Relaxed structures: amorphous Ga76Zn24 oxide

A learned potential made each cell by melting and quenching, and DFT then relaxed it at 0 K.

A cell of the glass, with its volume free (Ga32O58Zn10), relaxed in r2SCAN+rVV10:
100
Lattice="10.6815 0 0 0 10.6815 0 0 0 10.6815" pbc="T T T"
Ga 5.993 4.581 0.018
Ga 5.63 8.775 0.088
O 7.515 8.752 0.07
Ga 9.747 4.651 0.474
O 5.098 10.512 0.544
O 2.099 3.304 0.654
O 8.842 6.259 0.727
O 0.902 8.103 0.666
O 6.049 2.82 0.829
Ga 1.019 9.812 1.199
Ga 7.737 2.202 1.323
O 0.612 5.346 1.288
O 4.717 4.946 1.442
O 4.475 8.276 1.457
O 9.869 10.15 1.455
Zn 3.856 3.216 1.601
O 8.838 3.571 1.659
Zn 10.283 7.084 1.667
Ga 4.043 10.154 2.13
O 3.44 1.284 2.151
Ga 4.362 6.576 2.215
O 2.205 9.604 2.641
Ga 1.51 4.927 2.846
O 7.967 1.208 2.876
O 0.23 1.639 3.016
O 2.608 6.473 2.955
Ga 9.558 0.311 3.051
Ga 2.05 1.701 3.319
Zn 9.712 3.198 3.303
O 2.628 3.505 3.392
O 10.668 7.691 3.442
Ga 1.808 8 3.601
O 5.214 10.148 3.597
O 5.341 6.997 3.757
O 7.935 8.822 3.756
Zn 6.341 1.095 3.911
O 0.013 4.747 3.92
O 5.844 3.041 4.112
Ga 6.184 8.649 4.172
Ga 9.437 8.368 4.648
O 10.151 10.189 4.587
Zn 4.106 3.564 4.723
O 2.446 0.837 4.936
O 8.841 3.097 5.089
O 2.017 8.612 5.326
Ga 7.05 3.636 5.37
O 3.663 5.279 5.388
Ga 1.188 10.255 5.419
Ga 5.129 6.44 5.591
Ga 10.403 4.386 5.714
Zn 4.313 0.7 5.797
O 6.331 0.758 5.781
O 0.704 2.839 6.045
O 6.665 5.42 5.978
O 5.883 8.141 5.966
Zn 9.952 1.56 6.245
O 0.727 5.863 6.386
O 9.565 7.906 6.417
O 3.859 2.557 6.575
Ga 2.494 5.578 6.815
O 0.228 10.615 6.959
Zn 2.989 8.603 7.056
O 4.169 10.064 7.12
Ga 2.088 2.676 7.212
O 6.683 3.206 7.167
O 9.202 4.671 7.247
O 3.801 6.832 7.325
Ga 7.176 1.161 7.378
Ga 5.782 9.247 7.464
Ga 9.921 6.46 7.595
Zn 9.215 9.409 7.557
O 8.895 1.734 7.841
Ga 7.142 5.067 7.832
O 7.425 9.989 7.817
Ga 4.9 2.962 8.116
O 2.404 4.264 8.112
O 8.016 6.722 8.332
O 5.785 1.314 8.539
O 1.787 8.854 8.524
O 1.677 1.529 8.55
Ga 9.114 3.345 8.675
O 5.293 4.784 8.771
Ga 0.94 10.487 8.782
O 5.192 8.336 9.024
Ga 4.497 6.557 9.114
O 0.168 6.371 9.163
O 9.941 9.812 9.327
O 7.699 4.237 9.603
Ga 1.479 7.515 9.731
O 4.1 2.434 9.839
O 10.473 3.61 9.826
Zn 1.681 4.698 9.993
O 2.913 6.363 10.026
Ga 7.816 7.007 10.127
Ga 5.641 1.329 10.346
Ga 2.367 1.877 10.268
O 6.055 6.47 10.515
O 1.706 0.177 10.59
O 7.708 1.007 10.613
Ga 8.712 10.158 10.617

A cell of the glass, with its volume free (Ga32O58Zn10), relaxed in r2SCAN+rVV10:
100
Lattice="10.6561 0 0 0 10.6561 0 0 0 10.6561" pbc="T T T"
O 9.377 0.091 0.072
Ga 4.543 8.962 0.08
O 3.371 2.276 0.293
Ga 1.372 8.432 0.26
Ga 1.991 3.599 0.423
Zn 4.032 6.072 0.449
O 10.622 7.231 0.424
O 3.114 7.86 0.669
O 6.235 8.906 0.979
Ga 0.204 0.737 1.067
O 8.472 3.235 1.128
Zn 8.321 9.677 1.213
O 5.574 2.504 1.321
O 0.584 4.37 1.505
O 3.06 4.748 1.511
Ga 6.968 7.202 1.468
O 4.171 10.36 1.48
O 0.882 9.715 1.61
O 5.521 6.225 1.79
Ga 3.988 1.643 1.976
Ga 7.217 2.201 2.048
O 7.371 0.402 2.166
Ga 9.853 3.57 2.328
Zn 10.067 7.311 2.314
O 8.379 8.073 2.296
Ga 5.815 10.101 2.486
O 10.362 1.781 2.629
Zn 2.498 9.86 2.622
Ga 1.81 5.303 2.709
O 2.349 1.234 2.766
Zn 4.999 5.17 3.222
O 0.785 6.692 3.375
O 4.955 0.929 3.613
O 7.098 2.952 3.733
O 9.342 4.634 3.714
Ga 1.129 1.955 3.902
O 4.182 3.572 4.014
O 3.28 5.992 3.969
O 5.683 9.179 4.064
O 1.41 3.816 4.206
O 2.887 9.132 4.334
Ga 5.516 2.449 4.549
O 6.381 5.45 4.686
Ga 7.869 4.339 4.799
Zn 0.082 5.598 4.9
Ga 4.243 10.284 4.985
Ga 2.802 7.436 5.105
O 8.137 0.159 5.209
Ga 2.923 4.495 5.156
O 0.56 0.775 5.253
Ga 6.821 9.634 5.496
O 3.245 1.083 5.758
Ga 9.736 10.427 5.849
O 1.726 6.109 5.98
Ga 6.008 6.664 5.991
O 7.34 7.947 5.952
O 9.159 5.823 6.072
O 10.262 8.628 6.109
O 5.603 2.337 6.33
O 4.334 7.453 6.252
O 8.238 3.361 6.357
O 5.308 10.035 6.531
Ga 1.775 0.355 6.631
Ga 8.95 7.513 6.748
O 3.41 4.086 6.886
O 2.261 9.198 6.986
Ga 3.89 2.291 7.121
O 0.498 4.069 7.184
Ga 9.364 4.42 7.301
Zn 7.113 2.26 7.509
O 6.266 5.797 7.617
O 10.361 10.592 7.658
Ga 1.524 5.625 7.902
Ga 0.641 8.797 7.894
O 2.012 1.637 7.965
Ga 3.792 8.288 7.962
Zn 4.397 5.297 8.127
O 7.479 0.406 8.218
O 0.188 6.989 8.265
Zn 5.596 0.094 8.351
O 2.971 6.669 8.492
O 8.391 7.771 8.508
Ga 0.74 2.829 8.667
O 4.593 1.781 8.753
O 9.546 2.396 8.858
Ga 9.137 0.541 8.953
Ga 6.787 6.876 9.026
O 9.162 4.968 9.078
O 3.965 9.904 9.193
O 5.265 7.855 9.26
O 6.853 2.979 9.36
O 1.634 4.309 9.4
O 1.254 9.528 9.497
Zn 2.752 0.793 9.66
Ga 9.514 6.729 9.693
O 4.73 4.754 9.901
Ga 8.442 3.519 9.964
Ga 5.121 2.992 10.164
O 0.958 1.92 10.527
O 7.736 6.47 10.596

A cell of the glass, with its volume free (Ga32O58Zn10), relaxed in r2SCAN+rVV10:
100
Lattice="10.6203 0 0 0 10.6203 0 0 0 10.6203" pbc="T T T"
Ga 8.778 0.847 0.031
O 10.579 1.403 0.028
O 2.123 5.958 0.028
O 2.694 1.279 0.116
O 8.444 2.817 0.098
Ga 8.184 8.206 0.338
O 9.688 9.414 0.292
Zn 5.054 8.411 0.479
O 1.264 3.72 0.898
Zn 9.586 4.377 0.874
Ga 6.656 5.629 0.887
O 8.418 6.283 0.909
Zn 2.879 10.084 0.955
O 7.502 0.125 1.096
Ga 1.21 1.876 1.319
O 4.877 2.174 1.456
O 5.707 6.984 1.624
Ga 2.307 5.219 1.733
Ga 6.065 0.806 1.858
O 1.253 10.459 1.888
O 4.724 10.017 1.981
Ga 10.249 9.32 2.077
O 6.737 4.319 2.192
O 4.058 4.769 2.174
O 8.353 8.439 2.279
O 3.006 7.13 2.578
O 0.14 7.585 2.584
Ga 9.114 6.678 2.7
Ga 5.146 3.436 2.829
O 9.445 4.79 2.82
Ga 4.659 6.473 3.067
O 1.362 2.102 3.194
O 6.682 1.999 3.262
Ga 7.97 3.605 3.387
O 1.413 5.166 3.364
O 9.347 2.39 3.525
Ga 4.078 9.333 3.645
Ga 1.592 7.278 3.734
Zn 7.075 8.726 3.707
Ga 1.328 0.257 3.785
Ga 0.339 3.664 3.79
O 10.147 10.202 3.775
O 5.292 8.049 4.11
O 2.269 9.184 4.065
Ga 8.817 0.78 4.294
O 5.463 5.412 4.391
O 7.224 10.481 4.45
O 8.281 7.045 4.534
O 4.749 2.883 4.567
O 4.311 0.191 4.76
Ga 5.847 1.262 4.824
O 7.732 4.303 5.177
Ga 6.903 5.992 5.362
O 0.724 6.897 5.351
Ga 4.226 4.433 5.513
O 0.05 3.981 5.637
O 1.53 0.594 5.679
O 2.506 3.836 5.727
O 3.347 6.212 5.731
Ga 9.637 7.34 5.862
O 9.368 1.118 6.049
Ga 1.581 5.39 6.156
Ga 3.263 10.56 6.3
Ga 9.054 4.137 6.481
Ga 10.611 10.468 6.502
O 6.292 1.425 6.602
Zn 1.73 2.457 6.706
O 9.64 8.921 6.73
O 6.188 6.948 6.803
Ga 4.29 7.392 6.777
O 9.177 5.962 7.064
O 3.635 9.016 7.069
O 5.035 4.123 7.234
Zn 7.989 1.123 7.437
O 3.378 1.407 7.441
Ga 4.998 2.259 7.574
O 8.406 3.133 7.884
O 1.32 5.541 7.975
O 0.72 10.37 8.178
Zn 7.06 7.497 8.394
O 1.064 2.818 8.497
O 3.965 6.728 8.549
Ga 10.263 6.358 8.669
Ga 4.634 5.06 8.822
O 8.68 0.14 8.91
Ga 10.013 9.246 8.943
O 8.862 7.652 9.103
O 0.739 7.85 9.06
Zn 1.512 1.053 9.221
Zn 9.874 2.886 9.193
O 5.598 2.123 9.318
Zn 7.126 3.374 9.445
Ga 2.459 7.417 9.543
O 3.446 3.883 9.605
Ga 1.557 4.414 9.587
O 10.213 4.843 9.743
O 6.247 5.099 9.775
O 6.602 8.35 10.034
Ga 4.14 2.398 10.431
O 3.35 8.766 10.377

A cell of the glass, with its volume free (Ga32O58Zn10), relaxed in r2SCAN+rVV10:
100
Lattice="10.7174 0 0 0 10.7174 0 0 0 10.7174" pbc="T T T"
O 8.207 5.629 0.003
O 0.725 5.861 0.032
Zn 7.271 1.246 0.149
Ga 8.406 3.797 0.062
Zn 3.857 2.946 0.222
O 5.938 10.619 0.166
O 0.916 0.592 0.268
Ga 1.064 4.111 0.428
O 5.738 7.247 0.396
Ga 3.804 8.042 0.45
O 0.356 8.637 0.368
O 5.271 4.394 0.495
Ga 9.292 9.193 0.459
Ga 7.257 6.664 1.334
O 7.547 2.839 1.412
Ga 0.842 7.141 1.361
O 7.937 8.339 1.547
O 4.554 1.864 1.722
Ga 5.157 0.117 1.831
O 2.623 7.329 1.792
O 1.879 3.427 1.874
O 4.229 9.277 1.886
O 9.361 10.353 1.916
Ga 0.336 0.36 2.075
Ga 6.142 3.84 2.062
O 10.306 6.949 2.632
O 7.242 5.454 2.714
O 10.357 1.968 2.858
Ga 8.084 9.507 3.013
O 1.407 10.043 3.047
O 6.571 10.615 3.029
Ga 3.594 8.172 3.217
Zn 3.735 2.356 3.395
Ga 0.886 3.249 3.419
O 4.984 7.003 3.429
O 5.079 3.85 3.566
Ga 9.13 1.612 4.246
O 1.025 4.913 4.298
Ga 4.709 5.489 4.298
Ga 10.699 6.443 4.301
O 7.856 8.102 4.315
O 7.367 2.154 4.406
Ga 7.65 6.295 4.356
O 2.215 2.612 4.532
O 9.018 10.462 4.503
O 4.354 0.898 4.554
Ga 6.137 0.747 4.677
Ga 1.2 9.458 4.744
O 2.849 8.559 4.828
O 9.214 5.623 5.117
O 0.255 7.947 5.402
O 10.143 2.511 5.499
O 6.337 5.462 5.487
Zn 6.928 3.589 5.582
Ga 2.173 4.083 5.728
O 3.486 5.397 5.654
Ga 8.181 9.331 5.723
O 6.488 10.067 5.849
O 1.151 0.125 5.953
Zn 2.996 0.94 5.981
Zn 2.912 7.259 6.287
Ga 10.555 1.156 6.706
Ga 9.816 4.714 6.704
O 4.82 7.581 6.654
O 6.095 2.275 6.897
Ga 5.17 9.347 6.936
O 3.073 2.754 6.952
O 0.868 4.34 7.041
O 8.245 3.881 7.077
O 8.868 8.48 7.116
O 8.763 0.73 7.215
Ga 5.604 6.022 7.161
Ga 10.711 7.852 7.363
O 3.814 10.516 7.369
Ga 7.782 2.218 7.736
O 1.666 7.107 7.677
Ga 4.658 2.877 7.893
O 9.786 6.184 7.979
O 4.832 4.699 8.244
Zn 1.7 3.067 8.327
O 0.38 1.703 8.389
O 0.249 9.456 8.445
Zn 8.938 9.897 8.457
O 5.918 9.631 8.595
O 6.611 6.427 8.653
Ga 8.393 6.605 9.058
Zn 1.97 6.024 9.198
Ga 4.467 10.699 9.191
O 4.415 1.826 9.393
O 7.721 2.603 9.516
O 8.423 8.335 9.741
O 3.643 6.736 9.84
O 2.407 3.897 9.873
Ga 5.199 5.727 9.911
Ga 1.341 9.723 9.904
Ga 10.299 1.468 10.018
O 3.179 9.568 10.082
O 8.928 0.213 10.159
Zn 6.536 8.811 10.187
O 10.177 3.206 10.699
